Relaxed crystal structures

NbCo2 (Fd-3m), relaxed in r2SCAN:
{"group": "Fd-3m", "origin": 2, "cell": {"a": 6.778}, "sites": [["Nb", "8a", 0.125, 0.125, 0.125], ["Co", "16d", 0.5, 0.5, 0.5]]}

CeNbO4 (I41/a), relaxed in r2SCAN:
{"group": "I4_1/a", "origin": 2, "cell": {"a": 5.369, "c": 11.493}, "sites": [["Ce", "4a", 0, 0.25, 0.125], ["Nb", "4b", 0, 0.25, 0.625], ["O", "16f", 0.1653, 0.0059, 0.7114]]}

Nb2CrB2 (P4/mbm), relaxed in r2SCAN:
{"group": "P4/mbm", "cell": {"a": 5.936, "c": 3.24}, "sites": [["Nb", "4g", 0.181, 0.681, 0], ["Cr", "2b", 0, 0, 0.5], ["B", "4h", 0.39, 0.89, 0.5]]}

Nb4Fe4Si7 (I4/mmm), relaxed in r2SCAN:
{"group": "I4/mmm", "cell": {"a": 12.736, "c": 4.887}, "sites": [["Nb", "8h", 0.366, 0.366, 0], ["Nb", "8i", 0.19, 0, 0], ["Fe", "16k", 0.1491, 0.6491, 0.25], ["Si", "4e", 0, 0, 0.2501], ["Si", "8h", 0.2076, 0.2076, 0], ["Si", "8i", 0.4067, 0, 0], ["Si", "8j", 0.2062, 0.5, 0]]}

Nb3Co4B7 (Cmcm), relaxed in r2SCAN:
{"group": "Cmcm", "cell": {"a": 3.181, "b": 18.29, "c": 8.842}, "sites": [["Nb", "4c", 0, 0.1985, 0.25], ["Nb", "8f", 0, 0.0808, 0.555], ["Co", "4c", 0, 0.0419, 0.25], ["Co", "4c", 0, 0.3438, 0.25], ["Co", "8f", 0, 0.301, 0.5058], ["B", "4c", 0, 0.4549, 0.25], ["B", "8f", 0, 0.2101, 0.6449], ["B", "8f", 0, 0.3901, 0.6477], ["B", "8f", 0, 0.4845, 0.5933]]}
